Relaxed structures: Fm-3m Pd(111) on C2/c SnNb2O6(100)

4 cells of Pd(111) on 1 of SnNb2O6(100), with [1-21] along [010]; the film is strained by +2.2% and +0.7% in the plane and −1.2% along its normal. The learned potential PET-MAD placed the film on the substrate, for up to three pairs of terminations. DFT then relaxed up to 6 Å on each side of the interface, with the rest of the substrate held and the rest of the film rigid, and the same atoms of each slab alone.

The interface (Nb12O36Pd24Sn6), relaxed in r2SCAN+rVV10:
78
Lattice="4.8764 0 0 0 5.5504 0 0 0 51.2" pbc="T T F"
Sn 1.002 0.714 6.692
O 1.975 4.568 7.465
O 2.613 1.699 7.586
O 4.797 0.149 8.543
O 0.109 2.809 8.635
Nb 3.534 1.459 9.138
Nb 1.266 4.153 9.101
O 2.186 0.389 10.028
O 2.714 3.182 10
O 0.252 4.394 11.002
O 4.595 1.603 11.062
Nb 1.17 0.624 11.905
Nb 3.706 3.399 11.905
O 2.236 2.053 12.362
O 2.641 4.829 12.362
O 0.387 0.192 13.561
O 4.489 2.967 13.561
Sn 3.736 1.088 14.798
Sn 1.141 3.863 14.798
O 0.387 1.984 16.034
O 4.489 4.759 16.034
O 2.236 0.122 17.233
O 2.641 2.897 17.233
Nb 1.17 1.551 17.691
Nb 3.706 4.326 17.691
O 4.569 0.594 18.541
O 0.307 3.369 18.541
O 2.131 1.731 19.594
O 2.745 4.506 19.594
Nb 3.608 0.774 20.444
Nb 1.268 3.55 20.444
O 4.674 2.203 20.901
O 0.203 4.978 20.901
O 2.825 0.342 22.1
O 2.051 3.117 22.1
Sn 1.298 1.238 23.337
Sn 3.579 4.013 23.337
O 2.825 2.134 24.573
O 2.051 4.909 24.573
O 4.674 0.272 25.772
O 0.203 3.047 25.772
Nb 3.61 1.693 26.221
Nb 1.28 4.464 26.243
O 2.726 3.483 27.087
O 2.198 0.678 27.152
O 4.617 1.912 28.103
O 0.253 4.698 28.094
Nb 1.166 0.951 28.999
Nb 3.773 3.631 29.006
O 2.372 2.25 29.495
O 2.511 4.909 29.676
O 4.791 3.319 30.487
O 0.401 0.489 30.599
Sn 1.371 4.412 31.46
Pd 2.264 2.951 33.441
Pd 2.278 0.215 33.512
Pd 4.692 1.57 33.463
Pd 4.663 4.347 33.565
Pd 3.861 0.192 35.75
Pd 1.411 1.578 35.705
Pd 3.841 2.935 35.73
Pd 1.423 4.342 35.736
Pd 0.584 0.178 37.943
Pd 3.002 1.564 37.932
Pd 0.578 2.95 37.937
Pd 3.026 4.336 37.923
Pd 2.183 0.173 40.129
Pd 4.621 1.56 40.129
Pd 2.183 2.948 40.129
Pd 4.621 4.336 40.129
Pd 3.802 0.171 42.323
Pd 1.364 1.558 42.323
Pd 3.802 2.946 42.323
Pd 1.364 4.333 42.323
Pd 0.546 0.173 44.546
Pd 2.984 1.56 44.546
Pd 0.546 2.948 44.546
Pd 2.984 4.336 44.546

The strained slab of Fm-3m Pd(111) alone (Pd24), relaxed in r2SCAN+rVV10:
24
Lattice="4.8764 0 0 0 5.5504 0 0 0 25.6" pbc="T T F"
Pd 2.27 0.172 7.289
Pd 4.711 1.56 7.29
Pd 2.265 2.948 7.288
Pd 4.702 4.336 7.286
Pd 3.872 0.168 9.512
Pd 1.433 1.555 9.513
Pd 3.869 2.942 9.51
Pd 1.433 4.33 9.509
Pd 0.602 0.162 11.704
Pd 3.039 1.55 11.703
Pd 0.6 2.938 11.702
Pd 3.038 4.325 11.703
Pd 2.211 0.159 13.897
Pd 4.649 1.547 13.897
Pd 2.211 2.934 13.897
Pd 4.649 4.322 13.897
Pd 3.83 0.157 16.092
Pd 1.391 1.544 16.092
Pd 3.83 2.932 16.092
Pd 1.391 4.32 16.092
Pd 0.574 0.159 18.314
Pd 3.012 1.547 18.314
Pd 0.574 2.934 18.314
Pd 3.012 4.322 18.314
